Relaxed structures: Cmcm NaAlF4(010) on P-6m2 InSe(0001)

4 cells of NaAlF4(010) on 5 of InSe(0001), with [100] along [1-100]; the film is strained by −3.3% and −3.5% in the plane and +2.7% along its normal. The learned potential PET-MAD placed the film on the substrate, for up to three pairs of terminations. DFT then relaxed up to 6 Å on each side of the interface, with the rest of the substrate held and the rest of the film rigid, and the same atoms of each slab alone.

The interface (24 Al, 96 F, 40 In, 24 Na and 40 Se atoms), relaxed in r2SCAN+rVV10:
224
Lattice="0 6.9732 0 -10.0649 -3.4866 0 0 0 67.2" pbc="T T F"
Se -10.06 -3.48 6.599
Se -8.047 0.007 6.599
Se -4.021 0.007 6.599
Se -6.034 3.493 6.599
Se -2.008 3.493 6.599
In -10.06 -1.156 7.871
In -6.034 -1.156 7.871
In -8.047 2.331 7.871
In -4.021 2.331 7.871
In -2.008 5.817 7.871
In -6.039 -1.162 10.66
In -8.052 2.324 10.66
In -4.026 2.324 10.66
In 0 2.324 10.66
In -2.013 5.811 10.66
Se -8.052 0 11.928
Se -4.026 0 11.928
Se 0 0 11.928
Se -6.039 3.487 11.928
Se -2.013 3.487 11.928
Se -8.052 -2.324 15.05
Se -6.039 1.162 15.05
Se -2.013 1.162 15.05
Se -4.026 4.649 15.05
Se 0 4.649 15.05
In -8.052 0 16.318
In -4.026 0 16.318
In 0 0 16.318
In -6.039 3.487 16.318
In -2.013 3.487 16.318
In -8.052 0 19.105
In -4.026 0 19.105
In 0 0 19.105
In -6.039 3.487 19.105
In -2.013 3.487 19.105
Se -8.052 -2.324 20.373
Se -6.039 1.162 20.373
Se -2.013 1.162 20.373
Se -4.026 4.649 20.373
Se 0 4.649 20.373
Se -8.052 0 23.495
Se -4.026 0 23.495
Se 0 0 23.495
Se -6.039 3.487 23.495
Se -2.013 3.487 23.495
In -6.039 -1.162 24.763
In -8.052 2.324 24.763
In -4.026 2.324 24.763
In 0 2.324 24.763
In -2.013 5.811 24.763
In -6.039 -1.162 27.551
In -8.052 2.324 27.551
In -4.026 2.324 27.551
In 0 2.324 27.551
In -2.013 5.811 27.551
Se -8.052 0 28.818
Se -4.026 0 28.818
Se 0 0 28.818
Se -6.039 3.487 28.818
Se -2.013 3.487 28.818
Se -8.052 -2.324 31.94
Se -6.039 1.162 31.94
Se -2.013 1.162 31.94
Se -4.026 4.649 31.94
Se 0 4.649 31.94
In -8.055 0.001 33.203
In -4.027 0.002 33.205
In -6.038 3.488 33.205
In -2.01 3.487 33.202
In -0.001 6.971 33.212
In -8.082 0.013 35.987
In -4.024 -0.005 35.993
In -6.05 3.476 35.992
In -1.987 3.498 35.986
In -0.004 6.934 36.003
Se -8.06 -2.32 37.23
Se -6.045 1.156 37.239
Se -2.011 1.166 37.232
Se -4.027 4.643 37.229
Se -0.003 4.644 37.307
Na -7.335 1.24 40.025
Na -2.832 4.726 40.029
F -6.302 -0.75 40.213
F -8.872 -0.271 40.245
F -3.875 -0.259 40.196
F -8.873 2.748 40.246
F -3.869 2.736 40.203
F -6.297 3.227 40.206
Na -7.842 -2.249 40.321
Na -2.328 1.237 40.317
F -1.299 3.217 40.255
F -1.299 6.233 40.258
F -0.05 1.239 41.164
Al -5.081 -0.503 41.439
Al -5.081 2.983 41.439
F -5.504 1.24 41.518
Al -0.048 3.037 41.46
F -4.657 4.726 41.516
Al -0.048 6.413 41.462
F -0.044 4.725 41.969
F -8.837 -0.72 42.734
F -3.834 -0.282 42.749
F -1.31 -0.288 42.748
F -1.312 2.767 42.746
F -8.838 3.2 42.736
F -6.311 -0.724 42.765
F -3.838 2.763 42.753
F -6.314 3.202 42.761
F -7.591 1.239 43.812
F -2.569 4.726 43.811
Al -7.592 -0.525 44.04
Al -2.568 -0.483 44.04
Al -7.592 3.003 44.04
Al -2.568 2.963 44.04
F -7.598 -2.248 44.183
F -2.564 1.24 44.183
F -8.819 -0.504 45.323
F -6.379 -0.504 45.328
F -3.786 -0.504 45.323
F -8.819 2.983 45.323
F -6.379 2.983 45.328
F -3.786 2.983 45.323
F -1.346 2.983 45.328
F -1.346 6.469 45.328
Na -5.082 1.24 45.775
Na -0.049 1.24 45.775
Na -5.082 4.726 45.775
Na -0.049 4.726 45.775
Na -7.599 -0.504 47.291
Na -2.566 -0.504 47.291
Na -7.599 2.982 47.291
Na -2.566 2.982 47.291
F -8.896 -2.249 47.741
F -8.896 1.237 47.741
F -6.303 1.24 47.746
F -3.863 1.237 47.741
F -1.271 1.24 47.746
F -6.303 4.727 47.746
F -3.863 4.724 47.741
F -1.271 4.727 47.746
Al -5.081 1.239 49.032
Al -0.048 1.239 49.032
Al -5.081 4.725 49.032
Al -0.048 4.725 49.032
F -5.081 -0.505 49.083
F -5.081 2.982 49.083
F -0.049 2.982 49.083
F -0.049 6.469 49.083
F -8.852 -2.246 50.322
F -8.852 1.24 50.322
F -6.335 1.237 50.33
F -3.819 1.24 50.322
F -1.302 1.237 50.33
F -6.335 4.724 50.33
F -3.819 4.727 50.322
F -1.302 4.724 50.33
Al -7.597 -2.247 51.62
F -7.598 -0.504 51.571
F -2.566 -0.504 51.571
Al -7.597 1.239 51.62
Al -2.564 1.239 51.62
F -7.598 2.983 51.571
F -2.566 2.983 51.571
Al -2.564 4.726 51.62
F -8.819 -2.247 52.907
F -8.819 1.24 52.907
F -6.379 1.239 52.911
F -3.786 1.24 52.907
F -1.346 1.239 52.911
F -6.379 4.726 52.911
F -3.786 4.726 52.907
F -1.346 4.726 52.911
Na -5.082 -0.504 53.358
Na -5.082 2.983 53.358
Na -0.049 2.983 53.358
Na -0.049 6.47 53.358
Na -7.599 -2.248 54.875
Na -7.599 1.239 54.875
Na -2.566 1.239 54.875
Na -2.566 4.726 54.875
F -8.896 -0.506 55.324
F -6.303 -0.503 55.329
F -3.863 -0.506 55.324
F -8.896 2.981 55.324
F -6.303 2.983 55.329
F -3.863 2.981 55.324
F -1.271 2.983 55.329
F -1.271 6.47 55.329
Al -5.079 -0.505 56.613
Al -5.079 2.982 56.613
Al -0.047 2.982 56.613
Al -0.047 6.468 56.613
F -5.085 1.239 56.664
F -0.052 1.239 56.664
F -5.085 4.725 56.664
F -0.052 4.725 56.664
F -8.838 -0.505 57.895
F -6.32 -0.504 57.93
F -3.805 -0.505 57.895
F -8.838 2.982 57.895
F -6.32 2.982 57.93
F -3.805 2.982 57.895
F -1.288 2.982 57.93
F -1.288 6.469 57.93
F -7.598 -2.248 59.147
F -7.598 1.238 59.147
F -2.565 1.238 59.147
F -2.565 4.725 59.147
Al -7.599 -0.505 59.229
Al -2.566 -0.505 59.229
Al -7.599 2.981 59.229
Al -2.566 2.981 59.229
F -8.85 -0.505 60.457
F -6.385 -0.505 60.497
F -3.817 -0.505 60.457
F -8.85 2.981 60.457
F -6.385 2.981 60.497
F -3.817 2.981 60.457
F -1.352 2.981 60.497
F -1.352 6.468 60.497
Na -5.097 1.238 60.581
Na -0.064 1.238 60.581
Na -5.097 4.725 60.581
Na -0.064 4.725 60.581

The strained slab of Cmcm NaAlF4(010) alone (24 Al, 96 F and 24 Na atoms), relaxed in r2SCAN+rVV10:
144
Lattice="0 6.9732 0 -10.0649 -3.4866 0 0 0 34.56" pbc="T T F"
Na -7.34 1.244 6.99
Na -2.841 4.731 6.971
F -6.312 -0.738 7.242
F -3.881 -0.263 7.217
F -3.881 2.751 7.217
F -6.312 3.226 7.242
Na -7.854 -2.243 7.306
F -8.881 -0.263 7.273
F -8.881 2.751 7.273
F -1.313 3.222 7.302
F -1.312 6.239 7.301
Na -2.341 1.244 7.351
F -0.051 1.244 8.193
Al -5.084 -0.5 8.466
F -5.5 1.244 8.539
Al -5.084 2.988 8.466
Al -0.051 3.044 8.495
F -4.664 4.731 8.536
Al -0.051 6.417 8.495
F -0.047 4.731 9.006
F -8.835 -0.717 9.763
F -6.308 -0.715 9.796
F -3.832 -0.279 9.773
F -1.304 -0.278 9.787
F -3.832 2.768 9.772
F -1.305 2.767 9.787
F -8.835 3.206 9.763
F -6.308 3.204 9.796
F -7.593 1.245 10.844
F -2.571 4.731 10.842
Al -7.593 -0.519 11.069
Al -2.57 -0.478 11.069
Al -7.593 3.008 11.069
Al -2.57 2.967 11.069
F -7.597 -2.242 11.212
F -2.574 1.244 11.215
F -8.821 -0.498 12.353
F -6.381 -0.499 12.358
F -3.788 -0.498 12.353
F -8.821 2.988 12.353
F -6.381 2.988 12.358
F -3.788 2.988 12.353
F -1.349 2.988 12.358
F -1.349 6.474 12.358
Na -5.084 1.245 12.805
Na -0.051 1.245 12.805
Na -5.084 4.731 12.805
Na -0.051 4.731 12.805
Na -7.601 -0.499 14.322
Na -2.568 -0.499 14.322
Na -7.601 2.987 14.322
Na -2.568 2.987 14.322
F -8.898 -2.244 14.771
F -8.898 1.243 14.771
F -6.305 1.245 14.776
F -3.865 1.243 14.771
F -1.273 1.245 14.776
F -6.305 4.732 14.776
F -3.865 4.729 14.771
F -1.273 4.732 14.776
F -5.083 -0.499 16.113
Al -5.083 1.244 16.062
Al -0.051 1.244 16.062
F -5.083 2.987 16.113
F -0.051 2.987 16.113
Al -5.083 4.73 16.062
Al -0.051 4.73 16.062
F -0.051 6.474 16.113
F -8.854 -2.241 17.352
F -8.854 1.245 17.352
F -6.337 1.242 17.36
F -3.821 1.246 17.352
F -1.304 1.242 17.36
F -6.337 4.729 17.36
F -3.821 4.732 17.352
F -1.304 4.729 17.36
F -7.6 -0.499 18.601
F -2.568 -0.499 18.601
F -7.6 2.988 18.601
F -2.568 2.988 18.601
Al -7.599 -2.242 18.65
Al -7.599 1.244 18.65
Al -2.567 1.244 18.65
Al -2.567 4.731 18.65
F -8.821 -2.242 19.936
F -8.821 1.245 19.936
F -6.381 1.245 19.941
F -3.788 1.245 19.936
F -1.349 1.245 19.941
F -6.381 4.731 19.941
F -3.788 4.731 19.936
F -1.349 4.731 19.941
Na -5.084 -0.499 20.388
Na -5.084 2.988 20.388
Na -0.051 2.988 20.388
Na -0.051 6.475 20.388
Na -7.601 -2.242 21.905
Na -7.601 1.244 21.905
Na -2.568 1.244 21.905
Na -2.568 4.731 21.905
F -8.898 -0.501 22.354
F -6.305 -0.498 22.359
F -3.865 -0.501 22.354
F -8.898 2.986 22.354
F -6.305 2.988 22.359
F -3.865 2.986 22.354
F -1.273 2.988 22.359
F -1.273 6.475 22.359
Al -5.082 -0.5 23.643
Al -5.082 2.987 23.643
Al -0.049 2.987 23.643
Al -0.049 6.474 23.643
F -5.087 1.244 23.694
F -0.054 1.244 23.694
F -5.087 4.731 23.694
F -0.054 4.73 23.694
F -8.84 -0.5 24.925
F -3.807 -0.5 24.925
F -8.84 2.987 24.925
F -3.807 2.987 24.925
F -6.322 -0.499 24.96
F -6.322 2.988 24.96
F -1.29 2.988 24.96
F -1.29 6.474 24.96
F -7.6 -2.243 26.177
F -7.6 1.243 26.177
F -2.567 1.243 26.177
F -2.567 4.73 26.177
Al -7.601 -0.5 26.259
Al -2.568 -0.5 26.259
Al -7.601 2.986 26.259
Al -2.568 2.986 26.259
F -8.852 -0.5 27.487
F -6.387 -0.5 27.527
F -3.819 -0.5 27.487
F -8.852 2.986 27.487
F -6.387 2.986 27.527
F -3.819 2.986 27.487
F -1.355 2.986 27.527
F -1.355 6.473 27.527
Na -5.099 1.244 27.61
Na -0.066 1.244 27.61
Na -5.099 4.73 27.61
Na -0.066 4.73 27.61
